Relaxed structures from a DFT study of atomic Cl adsorbed on Al-terminated θ-CuAl2(001) precovered with 10.9 N per nm²

They can include metastable forms and reference structures, such as a clean host or a free molecule. Learned potentials proposed many of the starting structures, and made any amorphous part.

A slab (Al64ClCu24N16), relaxed in rev-vdW-DF2 with the first 48 atoms held:
105
Lattice="12.0884 0 0 0 12.0884 0 0 0 25" pbc="T T F"
Al 3.979 0.957 6
Al 10.023 0.957 6
Al 0.957 2.065 6
Al 7.001 2.065 6
Al 5.088 3.979 6
Al 11.132 3.979 6
Al 2.065 5.088 6
Al 8.11 5.088 6
Al 3.979 7.001 6
Al 10.023 7.001 6
Al 0.957 8.11 6
Al 7.001 8.11 6
Al 5.088 10.023 6
Al 11.132 10.023 6
Al 2.065 11.132 6
Al 8.11 11.132 6
Cu 0 0 7.218
Cu 6.044 0 7.218
Cu 3.022 3.022 7.218
Cu 9.066 3.022 7.218
Cu 0 6.044 7.218
Cu 6.044 6.044 7.218
Cu 3.022 9.066 7.218
Cu 9.066 9.066 7.218
Al 2.065 0.957 8.435
Al 8.11 0.957 8.435
Al 5.088 2.065 8.435
Al 11.132 2.065 8.435
Al 0.957 3.979 8.435
Al 7.001 3.979 8.435
Al 3.979 5.088 8.435
Al 10.023 5.088 8.435
Al 2.065 7.001 8.435
Al 8.11 7.001 8.435
Al 5.088 8.11 8.435
Al 11.132 8.11 8.435
Al 0.957 10.023 8.435
Al 7.001 10.023 8.435
Al 3.979 11.132 8.435
Al 10.023 11.132 8.435
Cu 0 0 9.653
Cu 6.044 0 9.653
Cu 3.022 3.022 9.653
Cu 9.066 3.022 9.653
Cu 0 6.044 9.653
Cu 6.044 6.044 9.653
Cu 3.022 9.066 9.653
Cu 9.066 9.066 9.653
Al 9.87 0.707 10.632
Al 3.837 0.86 10.689
Al 5.22 3.891 10.707
Al 11.215 3.892 10.704
Al 3.788 6.905 10.657
Al 9.944 6.951 10.659
Al 5.16 9.934 10.702
Al 11.235 9.929 10.709
Al 7.109 1.935 10.946
Al 7.066 8.014 10.934
Al 1.051 1.948 10.975
Al 1.937 4.945 10.984
Al 1.042 7.993 10.979
Al 7.912 10.95 11.015
Al 1.944 11 10.991
Al 8.062 5.032 11.181
Cu 9.402 2.675 11.983
Cu 3.255 2.971 12.033
Cu 11.834 5.994 12.03
Cu 5.64 6.111 12.016
Cu 3.236 9.004 12.034
Cu 9.272 9.011 12.039
Cu 5.749 12.038 12.011
Cu 11.845 12.038 12.027
N 8.232 5.168 13.05
Al 9.864 4.631 13.649
Al 6.751 4.539 13.902
Al 11.301 7.849 13.919
Al 5.308 7.871 13.916
Al 3.712 10.858 13.932
Al 9.797 10.958 13.882
Al 5.224 1.772 13.969
Al 11.372 1.765 14.002
N 9.793 2.728 13.988
N 3.696 2.863 14.014
Al 3.73 4.844 13.977
N 5.348 5.842 14.009
N 11.291 5.839 13.992
N 3.705 8.879 14.007
N 9.8 9.02 14.005
N 5.25 11.939 13.985
N 11.387 11.921 14.012
Al 8.227 1.695 14.146
Al 6.794 10.895 14.128
Al 2.179 1.727 14.162
Al 0.772 4.753 14.196
Al 2.177 7.764 14.165
Al 0.793 10.77 14.16
N 6.716 2.735 14.332
N 2.249 5.871 14.348
N 0.696 8.871 14.321
N 2.256 11.91 14.333
N 8.307 11.921 14.331
N 0.716 2.856 14.36
N 6.666 9.047 14.377
Al 8.252 8.244 14.582
Cl 8.47 6.674 16.041

A slab (Al64ClCu24N16), relaxed in rev-vdW-DF2 with the first 48 atoms held:
105
Lattice="12.0884 0 0 0 12.0884 0 0 0 25" pbc="T T F"
Al 3.979 0.957 6
Al 10.023 0.957 6
Al 0.957 2.065 6
Al 7.001 2.065 6
Al 5.088 3.979 6
Al 11.132 3.979 6
Al 2.065 5.088 6
Al 8.11 5.088 6
Al 3.979 7.001 6
Al 10.023 7.001 6
Al 0.957 8.11 6
Al 7.001 8.11 6
Al 5.088 10.023 6
Al 11.132 10.023 6
Al 2.065 11.132 6
Al 8.11 11.132 6
Cu 0 0 7.218
Cu 6.044 0 7.218
Cu 3.022 3.022 7.218
Cu 9.066 3.022 7.218
Cu 0 6.044 7.218
Cu 6.044 6.044 7.218
Cu 3.022 9.066 7.218
Cu 9.066 9.066 7.218
Al 2.065 0.957 8.435
Al 8.11 0.957 8.435
Al 5.088 2.065 8.435
Al 11.132 2.065 8.435
Al 0.957 3.979 8.435
Al 7.001 3.979 8.435
Al 3.979 5.088 8.435
Al 10.023 5.088 8.435
Al 2.065 7.001 8.435
Al 8.11 7.001 8.435
Al 5.088 8.11 8.435
Al 11.132 8.11 8.435
Al 0.957 10.023 8.435
Al 7.001 10.023 8.435
Al 3.979 11.132 8.435
Al 10.023 11.132 8.435
Cu 0 0 9.653
Cu 6.044 0 9.653
Cu 3.022 3.022 9.653
Cu 9.066 3.022 9.653
Cu 0 6.044 9.653
Cu 6.044 6.044 9.653
Cu 3.022 9.066 9.653
Cu 9.066 9.066 9.653
Al 3.859 0.862 10.699
Al 9.899 0.861 10.697
Al 5.211 3.882 10.701
Al 11.242 3.888 10.704
Al 3.86 6.902 10.702
Al 9.911 6.914 10.704
Al 5.205 9.928 10.697
Al 11.248 9.93 10.703
Al 1.058 1.961 10.955
Al 7.102 1.953 10.963
Al 1.958 4.971 10.958
Al 8.011 4.983 10.959
Al 1.062 7.999 10.97
Al 7.106 8 10.968
Al 1.959 11.023 10.966
Al 7.997 11.02 10.967
Cu 3.276 2.984 12.03
Cu 9.295 2.981 12.029
Cu 5.803 6.01 12.035
Cu 11.849 6.006 12.033
Cu 3.267 9.025 12.03
Cu 9.304 9.033 12.03
Cu 5.783 12.032 12.044
Cu 11.839 12.057 12.027
Al 9.792 4.869 13.95
Al 11.343 7.895 13.943
Al 11.349 1.851 13.96
N 3.717 2.934 13.952
N 9.77 2.888 13.991
Al 3.751 4.879 13.963
N 5.326 5.92 14.005
N 11.368 5.91 14.003
Al 5.299 7.901 13.963
N 3.726 8.945 14.004
N 9.77 8.935 14.001
Al 3.765 10.936 13.999
Al 9.79 10.921 13.95
N 5.336 11.955 13.983
N 11.365 11.959 13.996
Al 8.219 1.777 14.173
Al 0.81 4.788 14.187
Al 6.843 4.778 14.211
Al 2.198 7.821 14.165
Al 8.242 7.809 14.169
Al 0.807 10.84 14.164
Al 6.843 10.839 14.194
Al 2.238 1.792 14.286
N 2.277 5.924 14.321
N 8.321 5.91 14.323
N 0.723 8.94 14.318
N 6.774 8.934 14.334
N 2.271 11.963 14.307
N 8.323 11.96 14.325
N 0.73 2.888 14.354
N 6.766 2.898 14.381
Al 5.22 1.857 14.529
Cl 4.501 1.538 16.599

A slab (Al64ClCu24N16), relaxed in rev-vdW-DF2 with the first 48 atoms held:
105
Lattice="12.0884 0 0 0 12.0884 0 0 0 25" pbc="T T F"
Al 3.979 0.957 6
Al 10.023 0.957 6
Al 0.957 2.065 6
Al 7.001 2.065 6
Al 5.088 3.979 6
Al 11.132 3.979 6
Al 2.065 5.088 6
Al 8.11 5.088 6
Al 3.979 7.001 6
Al 10.023 7.001 6
Al 0.957 8.11 6
Al 7.001 8.11 6
Al 5.088 10.023 6
Al 11.132 10.023 6
Al 2.065 11.132 6
Al 8.11 11.132 6
Cu 0 0 7.218
Cu 6.044 0 7.218
Cu 3.022 3.022 7.218
Cu 9.066 3.022 7.218
Cu 0 6.044 7.218
Cu 6.044 6.044 7.218
Cu 3.022 9.066 7.218
Cu 9.066 9.066 7.218
Al 2.065 0.957 8.435
Al 8.11 0.957 8.435
Al 5.088 2.065 8.435
Al 11.132 2.065 8.435
Al 0.957 3.979 8.435
Al 7.001 3.979 8.435
Al 3.979 5.088 8.435
Al 10.023 5.088 8.435
Al 2.065 7.001 8.435
Al 8.11 7.001 8.435
Al 5.088 8.11 8.435
Al 11.132 8.11 8.435
Al 0.957 10.023 8.435
Al 7.001 10.023 8.435
Al 3.979 11.132 8.435
Al 10.023 11.132 8.435
Cu 0 0 9.653
Cu 6.044 0 9.653
Cu 3.022 3.022 9.653
Cu 9.066 3.022 9.653
Cu 0 6.044 9.653
Cu 6.044 6.044 9.653
Cu 3.022 9.066 9.653
Cu 9.066 9.066 9.653
Al 9.806 6.874 10.64
Al 9.939 0.815 10.706
Al 3.906 0.901 10.719
Al 5.24 3.866 10.669
Al 11.18 3.947 10.654
Al 3.854 6.848 10.69
Al 5.229 9.913 10.692
Al 11.262 9.925 10.711
Al 2.049 11.018 10.911
Al 7.138 1.919 11.001
Al 1.011 2.034 11.011
Al 7.971 4.897 11.003
Al 1.887 4.961 11.022
Al 1.085 7.995 10.969
Al 7.108 7.954 11.009
Al 8.013 10.987 10.978
Cu 9.376 2.917 12.044
Cu 5.808 5.937 12.038
Cu 11.701 6.107 11.951
Cu 3.326 8.954 12.029
Cu 9.336 8.963 12.032
Cu 5.836 12.004 12.035
Cu 3.347 3.12 12.062
Cu 11.983 11.916 12.058
N 0.857 1.778 12.826
Al 1.083 5.258 13.66
Al 5.428 7.781 13.926
Al 2.261 1.478 14.045
Al 11.486 1.594 13.965
Al 5.375 1.764 13.976
N 3.746 2.759 14.022
N 9.964 2.768 14
Al 3.857 4.792 14.027
Al 9.97 4.773 13.96
N 5.458 5.798 14.031
N 11.461 5.943 13.986
Al 11.441 7.871 14.009
N 9.851 8.841 14.014
N 3.891 8.87 13.995
Al 3.909 10.793 13.991
Al 9.867 10.777 14.022
N 11.436 11.727 14.05
N 5.439 11.874 14.02
Al 6.987 4.681 14.134
Al 6.958 10.74 14.145
Al 8.378 1.673 14.164
Al 8.355 7.685 14.153
N 6.883 2.785 14.31
N 8.468 5.787 14.316
Al 2.376 7.842 14.325
N 6.892 8.831 14.313
Al 0.904 10.702 14.251
N 8.422 11.863 14.335
N 0.842 8.842 14.431
N 2.42 11.727 14.368
N 2.52 5.999 14.461
Cl 0.759 2.235 15.78

A slab (Al64ClCu24N16), relaxed in rev-vdW-DF2 with the first 48 atoms held:
105
Lattice="12.0884 0 0 0 12.0884 0 0 0 25" pbc="T T F"
Al 3.979 0.957 6
Al 10.023 0.957 6
Al 0.957 2.065 6
Al 7.001 2.065 6
Al 5.088 3.979 6
Al 11.132 3.979 6
Al 2.065 5.088 6
Al 8.11 5.088 6
Al 3.979 7.001 6
Al 10.023 7.001 6
Al 0.957 8.11 6
Al 7.001 8.11 6
Al 5.088 10.023 6
Al 11.132 10.023 6
Al 2.065 11.132 6
Al 8.11 11.132 6
Cu 0 0 7.218
Cu 6.044 0 7.218
Cu 3.022 3.022 7.218
Cu 9.066 3.022 7.218
Cu 0 6.044 7.218
Cu 6.044 6.044 7.218
Cu 3.022 9.066 7.218
Cu 9.066 9.066 7.218
Al 2.065 0.957 8.435
Al 8.11 0.957 8.435
Al 5.088 2.065 8.435
Al 11.132 2.065 8.435
Al 0.957 3.979 8.435
Al 7.001 3.979 8.435
Al 3.979 5.088 8.435
Al 10.023 5.088 8.435
Al 2.065 7.001 8.435
Al 8.11 7.001 8.435
Al 5.088 8.11 8.435
Al 11.132 8.11 8.435
Al 0.957 10.023 8.435
Al 7.001 10.023 8.435
Al 3.979 11.132 8.435
Al 10.023 11.132 8.435
Cu 0 0 9.653
Cu 6.044 0 9.653
Cu 3.022 3.022 9.653
Cu 9.066 3.022 9.653
Cu 0 6.044 9.653
Cu 6.044 6.044 9.653
Cu 3.022 9.066 9.653
Cu 9.066 9.066 9.653
Al 3.865 0.858 10.706
Al 9.914 0.866 10.709
Al 5.209 3.883 10.7
Al 11.25 3.891 10.706
Al 3.86 6.911 10.701
Al 9.895 6.901 10.698
Al 5.21 9.925 10.7
Al 11.235 9.94 10.708
Al 1.044 8.011 10.943
Al 1.955 11.024 10.945
Al 1.063 1.957 10.971
Al 7.114 1.952 10.971
Al 1.961 4.984 10.967
Al 7.993 4.969 10.974
Al 7.106 7.997 10.964
Al 8.011 11.02 10.966
Cu 3.271 2.984 12.03
Cu 9.313 2.987 12.033
Cu 5.788 5.993 12.048
Cu 11.84 6.021 12.032
Cu 3.245 9.043 12.006
Cu 9.299 9.019 12.038
Cu 11.857 12.047 12.041
Cu 5.816 12.05 12.034
Al 11.355 1.849 13.947
N 3.732 9.014 13.88
Al 3.763 10.947 13.925
Al 5.312 1.865 13.956
N 3.738 2.905 14
N 9.781 2.891 14.003
Al 3.765 4.896 13.991
Al 9.802 4.881 13.953
N 5.34 5.929 14.003
N 11.376 5.919 14.001
Al 11.395 7.9 13.992
N 9.796 8.929 13.998
Al 9.808 10.912 13.957
N 11.385 11.948 14.013
N 5.343 11.976 14.002
Al 2.209 1.783 14.165
Al 8.252 1.767 14.169
Al 0.817 4.798 14.165
Al 6.854 4.802 14.184
Al 8.237 7.822 14.186
Al 0.83 10.828 14.222
Al 6.852 10.826 14.22
N 0.731 2.897 14.322
N 6.785 2.898 14.335
N 2.275 5.915 14.309
N 8.334 5.918 14.336
N 2.29 11.977 14.323
N 8.335 11.953 14.335
Al 5.211 7.919 14.433
N 0.775 8.928 14.434
N 6.771 8.936 14.436
Al 2.321 7.849 14.493
Cl 3.98 7.658 16.421

A slab (Al64ClCu24N16), relaxed in rev-vdW-DF2 with the first 48 atoms held:
105
Lattice="12.0884 0 0 0 12.0884 0 0 0 25" pbc="T T F"
Al 3.979 0.957 6
Al 10.023 0.957 6
Al 0.957 2.065 6
Al 7.001 2.065 6
Al 5.088 3.979 6
Al 11.132 3.979 6
Al 2.065 5.088 6
Al 8.11 5.088 6
Al 3.979 7.001 6
Al 10.023 7.001 6
Al 0.957 8.11 6
Al 7.001 8.11 6
Al 5.088 10.023 6
Al 11.132 10.023 6
Al 2.065 11.132 6
Al 8.11 11.132 6
Cu 0 0 7.218
Cu 6.044 0 7.218
Cu 3.022 3.022 7.218
Cu 9.066 3.022 7.218
Cu 0 6.044 7.218
Cu 6.044 6.044 7.218
Cu 3.022 9.066 7.218
Cu 9.066 9.066 7.218
Al 2.065 0.957 8.435
Al 8.11 0.957 8.435
Al 5.088 2.065 8.435
Al 11.132 2.065 8.435
Al 0.957 3.979 8.435
Al 7.001 3.979 8.435
Al 3.979 5.088 8.435
Al 10.023 5.088 8.435
Al 2.065 7.001 8.435
Al 8.11 7.001 8.435
Al 5.088 8.11 8.435
Al 11.132 8.11 8.435
Al 0.957 10.023 8.435
Al 7.001 10.023 8.435
Al 3.979 11.132 8.435
Al 10.023 11.132 8.435
Cu 0 0 9.653
Cu 6.044 0 9.653
Cu 3.022 3.022 9.653
Cu 9.066 3.022 9.653
Cu 0 6.044 9.653
Cu 6.044 6.044 9.653
Cu 3.022 9.066 9.653
Cu 9.066 9.066 9.653
Al 5.179 3.908 10.623
Al 3.906 0.861 10.7
Al 9.886 0.861 10.709
Al 11.299 3.875 10.676
Al 3.84 6.896 10.684
Al 9.94 6.901 10.707
Al 5.205 9.908 10.679
Al 11.258 9.932 10.694
Al 8.037 4.99 10.912
Al 1.111 1.917 11.003
Al 1.974 4.933 10.998
Al 1.063 7.98 10.988
Al 7.127 8.002 10.962
Al 1.984 11.018 10.965
Al 8.006 11.031 10.957
Al 6.999 2.252 11.601
Cu 5.791 6.035 11.97
Cu 11.883 5.959 12.041
Cu 3.276 9.006 12.031
Cu 9.337 9.006 12.02
Cu 5.821 11.964 12.014
Cu 11.87 12.025 12.032
Cu 3.361 2.936 12.071
Cu 9.488 2.969 12.059
N 6.916 2.719 13.516
Al 6.994 4.734 13.746
N 5.428 5.818 13.935
Al 5.39 7.807 13.911
Al 11.444 7.814 13.938
Al 3.843 10.827 13.944
Al 9.902 10.823 13.934
Al 11.428 1.773 13.985
Al 3.864 4.775 13.98
Al 9.917 4.776 13.989
N 11.479 5.832 14.034
N 3.817 8.847 13.991
N 9.868 8.847 13.981
N 5.416 11.845 13.981
N 11.465 11.879 14.016
N 3.87 2.791 14.075
N 9.837 2.792 14.098
Al 8.343 7.715 14.121
Al 6.946 10.73 14.139
Al 2.316 1.687 14.185
Al 5.44 1.716 14.222
Al 0.921 4.712 14.158
N 8.428 5.817 14.232
Al 2.297 7.726 14.176
Al 0.906 10.76 14.16
Al 8.311 1.649 14.331
N 0.833 2.809 14.316
N 2.395 5.829 14.346
N 6.868 8.833 14.29
N 0.824 8.857 14.325
N 8.425 11.838 14.281
N 2.38 11.876 14.336
Cl 6.682 1.746 16.248

A slab (Al64Cu24N16), relaxed in rev-vdW-DF2 with the first 48 atoms held:
104
Lattice="12.0884 0 0 0 12.0884 0 0 0 25" pbc="T T F"
Al 3.979 0.957 6
Al 10.023 0.957 6
Al 0.957 2.065 6
Al 7.001 2.065 6
Al 5.088 3.979 6
Al 11.132 3.979 6
Al 2.065 5.088 6
Al 8.11 5.088 6
Al 3.979 7.001 6
Al 10.023 7.001 6
Al 0.957 8.11 6
Al 7.001 8.11 6
Al 5.088 10.023 6
Al 11.132 10.023 6
Al 2.065 11.132 6
Al 8.11 11.132 6
Cu 0 0 7.218
Cu 6.044 0 7.218
Cu 3.022 3.022 7.218
Cu 9.066 3.022 7.218
Cu 0 6.044 7.218
Cu 6.044 6.044 7.218
Cu 3.022 9.066 7.218
Cu 9.066 9.066 7.218
Al 2.065 0.957 8.435
Al 8.11 0.957 8.435
Al 5.088 2.065 8.435
Al 11.132 2.065 8.435
Al 0.957 3.979 8.435
Al 7.001 3.979 8.435
Al 3.979 5.088 8.435
Al 10.023 5.088 8.435
Al 2.065 7.001 8.435
Al 8.11 7.001 8.435
Al 5.088 8.11 8.435
Al 11.132 8.11 8.435
Al 0.957 10.023 8.435
Al 7.001 10.023 8.435
Al 3.979 11.132 8.435
Al 10.023 11.132 8.435
Cu 0 0 9.653
Cu 6.044 0 9.653
Cu 3.022 3.022 9.653
Cu 9.066 3.022 9.653
Cu 0 6.044 9.653
Cu 6.044 6.044 9.653
Cu 3.022 9.066 9.653
Cu 9.066 9.066 9.653
Al 3.862 0.866 10.703
Al 9.905 0.864 10.703
Al 5.206 3.886 10.703
Al 11.25 3.887 10.703
Al 3.861 6.91 10.703
Al 9.904 6.908 10.703
Al 5.205 9.931 10.703
Al 11.25 9.931 10.703
Al 1.065 1.952 10.973
Al 7.109 1.952 10.973
Al 1.958 4.975 10.973
Al 8.001 4.974 10.974
Al 1.064 7.997 10.974
Al 7.108 7.997 10.973
Al 1.958 11.019 10.973
Al 8.002 11.019 10.973
Cu 3.264 2.991 12.029
Cu 9.308 2.99 12.028
Cu 5.802 6.011 12.028
Cu 11.847 6.013 12.029
Cu 3.263 9.035 12.029
Cu 9.308 9.034 12.028
Cu 5.803 12.056 12.028
Cu 11.847 12.056 12.028
Al 5.309 1.855 13.936
Al 11.354 1.855 13.936
Al 3.759 4.877 13.937
Al 9.803 4.877 13.936
Al 5.309 7.899 13.936
Al 11.354 7.9 13.936
Al 3.759 10.921 13.936
Al 9.803 10.921 13.936
N 3.736 2.894 14.002
N 9.78 2.894 14.001
N 5.332 5.916 14.002
N 11.377 5.917 14.002
N 3.736 8.938 14.003
N 9.78 8.939 14.002
N 5.332 11.96 14.002
N 11.377 11.961 14.002
Al 2.208 1.771 14.159
Al 8.252 1.77 14.157
Al 0.816 4.793 14.159
Al 6.861 4.792 14.158
Al 2.208 7.814 14.16
Al 8.252 7.814 14.159
Al 0.817 10.837 14.158
Al 6.86 10.836 14.158
N 0.735 2.894 14.325
N 6.779 2.894 14.325
N 2.289 5.916 14.327
N 8.333 5.916 14.325
N 0.735 8.938 14.326
N 6.779 8.938 14.325
N 2.29 11.961 14.326
N 8.333 11.96 14.324
